Orthorhombic VCr2MgB4 from first principles

VCr2MgB4 was modelled from VCr2AlB4 (Pmmm; itself a constructed crystal) by replacing Al by Mg.

r2SCAN: meta-GGA DFT, gave the structure
PBEsol: plane-wave DFT, relaxed for itself
SevenNet-l3i5: machine-learned potential, relaxed for itself

Computing times, on virtual CPUs of a shared AMD EPYC server
Method | k-points | One run
r2SCAN | 14×14×5 | 72 s on 1 CPU
PBEsol | 14×14×5 | 44 s on 1 CPU
r2SCAN (second run) | 14×14×5 | 42 s on 1 CPU
SevenNet-l3i5 | n/a | under 1 s on 1 CPU
PBEsol+DMFT (w2dynamics) | 12×12×4 | not given
One run is the wall time to compute the 8-atom cell from scratch, at fixed geometry with those k-points, plus any analysis of its bands, orbitals and charges, which differs between methods. DMFT's k-points and times are for primitive cells, which can have fewer atoms, and one run covers its bands and all the iterations of its loop.

The properties listed below are for a state with no moment on Cr. The density of states is a broadened average over interpolated bands, and can be 20% or more from the value at the Fermi level itself.

data_VCr2MgB4
_symmetry_space_group_name_H-M 'Pmmm'
_symmetry_Int_Tables_number 47
_cell_length_a 2.94
_cell_length_b 2.971
_cell_length_c 8.512
_cell_angle_alpha 90
_cell_angle_beta 90
_cell_angle_gamma 90
loop_
_atom_site_label
_atom_site_fract_x
_atom_site_fract_y
_atom_site_fract_z
B1 0 0.5 0.217
B2 0.5 0.5 0.1031
Mg1 0 0.5 0.5
V1 0 0 0
Cr1 0.5 0 0.2769

Formation energy (eV/atom): r2SCAN gives −0.401, PBEsol gives −0.490, SevenNet-l3i5 gives −0.480
Volume per atom (Å³): r2SCAN gives 9.29, PBEsol gives 9.20, SevenNet-l3i5 gives 9.40
Bulk modulus (GPa): r2SCAN gives 198, PBEsol gives 199, SevenNet-l3i5 gives 154
Density of states at E_F (states/eV per atom): r2SCAN gives 0.40, PBEsol gives 0.43
Shear modulus (GPa): r2SCAN gives 176, PBEsol gives 172, SevenNet-l3i5 gives 108
Debye temperature from elasticity (K): r2SCAN gives 927, PBEsol gives 915, SevenNet-l3i5 gives 730
Highest phonon at Γ (cm⁻¹): PBEsol gives 883, SevenNet-l3i5 gives 912

It has no band gap in r2SCAN, and the states at the Fermi level are mainly Cr d. Dynamical mean-field theory (PBEsol+DMFT in w2dynamics; U = 4.5 eV and J = 0.7 eV on Cr d; U = 4.9 eV and J = 0.64 eV on V d) describes the paramagnet at 600 K. Such results depend on U and J. The paramagnet is a Fermi liquid. It has a mass enhancement of 1.3 and no large unscreened d moment.

At 0 K, PBEsol finds no imaginary vibration at the zone centre.